Relaxed surfaces of MoGe2 (P6222)

Miller indices refer to the conventional cell with roughly a = 4.7 Å, c = 21.0 Å. A slab's termination, or an adsorbate's site, needn't be the most stable one. Unless it was free, the lattice is the bulk crystal's, which may come from another functional.

A (0001) slab (18 Ge and 9 Mo atoms), relaxed in r2SCAN:
27
Lattice="4.7285 0 0 -2.3642 4.095 0 0 0 33.2017" pbc="T T F"
Ge 1.268 0.647 7.235
Ge 1.096 3.448 7.235
Mo -1.182 2.047 7.591
Ge 0.059 1.306 9.612
Ge 2.305 2.789 9.612
Mo 2.364 0 9.663
Ge 3.51 0.67 11.933
Mo 1.182 2.047 11.939
Ge -1.146 3.425 11.933
Mo 2.364 0 14.307
Ge 0.038 1.383 14.277
Ge 2.326 2.712 14.277
Ge 3.559 0.675 16.601
Mo 1.182 2.047 16.601
Ge -1.194 3.42 16.601
Ge 1.179 0.724 18.925
Mo -1.182 2.047 18.895
Ge 1.185 3.371 18.925
Ge 3.539 0.72 21.268
Mo 1.182 2.047 21.262
Ge -1.175 3.375 21.268
Mo -1.182 2.047 23.539
Ge 1.101 0.704 23.59
Ge 1.263 3.391 23.59
Mo 2.364 0 25.611
Ge -0.074 1.421 25.966
Ge 2.438 2.674 25.966

A (0001) slab with H added as an adsorbate (54 Ge, 1 H and 27 Mo atoms), relaxed in r2SCAN with the first 45 atoms held:
82
Lattice="0 8.19 0 -7.0927 4.095 0 0 0 33.2017" pbc="T T F"
Ge -3.632 3.448 5.985
Ge -5.825 4.742 5.985
Ge -1.096 4.742 5.985
Ge -5.996 7.543 5.985
Ge -1.268 7.543 5.985
Ge -3.461 8.837 5.985
Mo -1.182 2.047 6.341
Mo -3.546 6.142 6.341
Mo -5.911 10.237 6.341
Ge -2.423 2.789 8.362
Mo -4.728 4.095 8.413
Mo 0 4.095 8.413
Ge -7.034 5.401 8.362
Ge -2.305 5.401 8.362
Ge -4.788 6.884 8.362
Ge -0.059 6.884 8.362
Mo -2.364 8.19 8.413
Ge -4.669 9.496 8.362
Mo -3.546 2.047 10.689
Ge -5.874 3.425 10.683
Ge -1.146 3.425 10.683
Ge -3.583 4.765 10.683
Mo -5.911 6.142 10.689
Mo -1.182 6.142 10.689
Ge -3.51 7.52 10.683
Ge -5.947 8.86 10.683
Ge -1.218 8.86 10.683
Ge -2.402 2.712 13.027
Ge -7.055 5.478 13.027
Ge -2.326 5.478 13.027
Ge -4.766 6.807 13.027
Ge -0.038 6.807 13.027
Ge -4.691 9.573 13.027
Mo -4.728 4.095 13.057
Mo 0 4.095 13.057
Mo -2.364 8.19 13.057
Ge -1.17 0.675 15.351
Mo -3.546 2.047 15.351
Ge -5.923 3.42 15.351
Ge -1.194 3.42 15.351
Ge -3.534 4.77 15.351
Mo -5.911 6.142 15.351
Mo -1.182 6.142 15.351
Ge -3.559 7.515 15.351
Ge -5.898 8.865 15.351
Mo -1.182 2.047 17.638
Mo -3.545 6.14 17.641
Mo -5.911 10.24 17.641
Ge -3.543 3.37 17.674
Ge -5.913 4.82 17.674
Ge -1.185 4.818 17.675
Ge -5.908 7.467 17.678
Ge -1.178 7.467 17.675
Ge -3.549 8.913 17.678
Ge -1.186 0.72 20.019
Ge -1.176 3.376 20.019
Ge -3.552 4.813 20.016
Mo -5.914 6.149 20.003
Mo -1.181 6.143 20.007
Ge -3.54 7.467 20.02
Ge -5.915 8.914 20.02
Mo -3.541 10.231 20.003
Ge -5.902 11.568 20.015
Mo -1.181 2.048 22.284
Ge -1.265 4.793 22.338
Mo -3.558 6.129 22.285
Ge -5.837 7.487 22.341
Ge -1.096 7.492 22.338
Ge -3.617 8.893 22.34
Mo -5.896 10.252 22.285
Ge -3.497 3.396 22.359
Ge -5.957 4.793 22.357
Mo -0.003 4.098 24.371
Mo -2.358 8.186 24.371
Mo -4.727 4.095 24.481
Ge -0.07 1.423 24.709
Ge -2.288 2.669 24.713
Ge -2.43 5.525 24.707
Ge -4.638 6.781 24.718
Ge -4.816 9.601 24.716
Ge -7.026 10.853 24.707
H -4.724 4.099 26.205

A (0001) slab with S added as an adsorbate (54 Ge, 27 Mo and 1 S atoms), relaxed in r2SCAN with the first 45 atoms held:
82
Lattice="0 8.19 0 -7.0927 4.095 0 0 0 33.2017" pbc="T T F"
Ge -3.632 3.448 5.985
Ge -5.825 4.742 5.985
Ge -1.096 4.742 5.985
Ge -5.996 7.543 5.985
Ge -1.268 7.543 5.985
Ge -3.461 8.837 5.985
Mo -1.182 2.047 6.341
Mo -3.546 6.142 6.341
Mo -5.911 10.237 6.341
Ge -2.423 2.789 8.362
Mo -4.728 4.095 8.413
Mo 0 4.095 8.413
Ge -7.034 5.401 8.362
Ge -2.305 5.401 8.362
Ge -4.788 6.884 8.362
Ge -0.059 6.884 8.362
Mo -2.364 8.19 8.413
Ge -4.669 9.496 8.362
Mo -3.546 2.047 10.689
Ge -5.874 3.425 10.683
Ge -1.146 3.425 10.683
Ge -3.583 4.765 10.683
Mo -5.911 6.142 10.689
Mo -1.182 6.142 10.689
Ge -3.51 7.52 10.683
Ge -5.947 8.86 10.683
Ge -1.218 8.86 10.683
Ge -2.402 2.712 13.027
Ge -7.055 5.478 13.027
Ge -2.326 5.478 13.027
Ge -4.766 6.807 13.027
Ge -0.038 6.807 13.027
Ge -4.691 9.573 13.027
Mo -4.728 4.095 13.057
Mo 0 4.095 13.057
Mo -2.364 8.19 13.057
Ge -1.17 0.675 15.351
Mo -3.546 2.047 15.351
Ge -5.923 3.42 15.351
Ge -1.194 3.42 15.351
Ge -3.534 4.77 15.351
Mo -5.911 6.142 15.351
Mo -1.182 6.142 15.351
Ge -3.559 7.515 15.351
Ge -5.898 8.865 15.351
Mo -1.188 2.045 17.649
Ge -3.546 3.37 17.67
Ge -5.915 4.819 17.677
Ge -1.183 4.82 17.674
Mo -3.542 6.14 17.653
Ge -5.909 7.464 17.68
Ge -1.176 7.464 17.67
Ge -3.552 8.916 17.669
Mo -5.91 10.237 17.651
Ge -1.189 0.72 20
Ge -1.182 3.373 20.017
Ge -3.553 4.813 20.011
Mo -5.919 6.145 20.027
Mo -1.169 6.146 20.027
Ge -3.545 7.469 19.999
Ge -5.92 8.927 20.04
Mo -3.56 10.239 20.023
Ge -5.904 11.559 20.041
Mo -1.198 2.033 22.284
Ge -3.477 3.395 22.34
Ge -1.266 4.797 22.33
Mo -3.555 6.141 22.262
Ge -5.837 7.493 22.329
Ge -1.135 7.515 22.314
Ge -3.587 8.877 22.306
Ge -5.975 4.805 22.35
Mo -5.896 10.252 22.431
Mo -0.041 4.031 24.366
Mo -4.724 4.096 24.427
Mo -2.394 8.15 24.405
Ge -0.086 1.382 24.707
Ge -2.319 2.659 24.688
Ge -2.485 5.434 24.678
Ge -4.714 6.709 24.67
Ge -0.163 6.651 24.781
Ge -4.795 9.363 24.769
S -5.421 11.087 26.332

A (0001) slab with S added as an adsorbate (54 Ge, 27 Mo and 1 S atoms), relaxed in r2SCAN with the first 45 atoms held:
82
Lattice="0 8.19 0 -7.0927 4.095 0 0 0 33.2017" pbc="T T F"
Ge -3.632 3.448 5.985
Ge -5.825 4.742 5.985
Ge -1.096 4.742 5.985
Ge -5.996 7.543 5.985
Ge -1.268 7.543 5.985
Ge -3.461 8.837 5.985
Mo -1.182 2.047 6.341
Mo -3.546 6.142 6.341
Mo -5.911 10.237 6.341
Ge -2.423 2.789 8.362
Mo -4.728 4.095 8.413
Mo 0 4.095 8.413
Ge -7.034 5.401 8.362
Ge -2.305 5.401 8.362
Ge -4.788 6.884 8.362
Ge -0.059 6.884 8.362
Mo -2.364 8.19 8.413
Ge -4.669 9.496 8.362
Mo -3.546 2.047 10.689
Ge -5.874 3.425 10.683
Ge -1.146 3.425 10.683
Ge -3.583 4.765 10.683
Mo -5.911 6.142 10.689
Mo -1.182 6.142 10.689
Ge -3.51 7.52 10.683
Ge -5.947 8.86 10.683
Ge -1.218 8.86 10.683
Ge -2.402 2.712 13.027
Ge -7.055 5.478 13.027
Ge -2.326 5.478 13.027
Ge -4.766 6.807 13.027
Ge -0.038 6.807 13.027
Ge -4.691 9.573 13.027
Mo -4.728 4.095 13.057
Mo 0 4.095 13.057
Mo -2.364 8.19 13.057
Ge -1.17 0.675 15.351
Mo -3.546 2.047 15.351
Ge -5.923 3.42 15.351
Ge -1.194 3.42 15.351
Ge -3.534 4.77 15.351
Mo -5.911 6.142 15.351
Mo -1.182 6.142 15.351
Ge -3.559 7.515 15.351
Ge -5.898 8.865 15.351
Mo -1.182 2.047 17.641
Mo -3.545 6.139 17.649
Mo -5.912 10.241 17.649
Ge -3.544 3.369 17.671
Ge -5.913 4.821 17.671
Ge -1.186 4.819 17.675
Ge -5.909 7.465 17.679
Ge -1.178 7.466 17.675
Ge -3.548 8.915 17.679
Ge -1.181 0.723 20.018
Ge -1.184 3.372 20.018
Ge -3.555 4.808 20.016
Mo -1.182 6.142 20.023
Mo -5.918 6.153 20.009
Ge -3.542 7.459 20.019
Ge -5.915 8.921 20.019
Mo -3.539 10.227 20.009
Ge -5.902 11.572 20.016
Mo -1.182 2.047 22.298
Ge -1.276 4.785 22.324
Mo -3.582 6.116 22.294
Ge -5.847 7.487 22.326
Ge -1.088 7.5 22.324
Ge -3.61 8.893 22.326
Mo -5.875 10.264 22.294
Ge -3.538 3.395 22.394
Ge -5.919 4.795 22.394
Mo -0.013 4.092 24.363
Mo -2.351 8.193 24.363
Ge -0.074 1.411 24.711
Ge -2.29 2.684 24.711
Ge -2.374 5.543 24.68
Ge -4.665 6.855 24.695
Ge -4.792 9.525 24.695
Ge -7.083 10.837 24.68
Mo -4.728 4.095 24.853
S -4.728 4.095 26.984
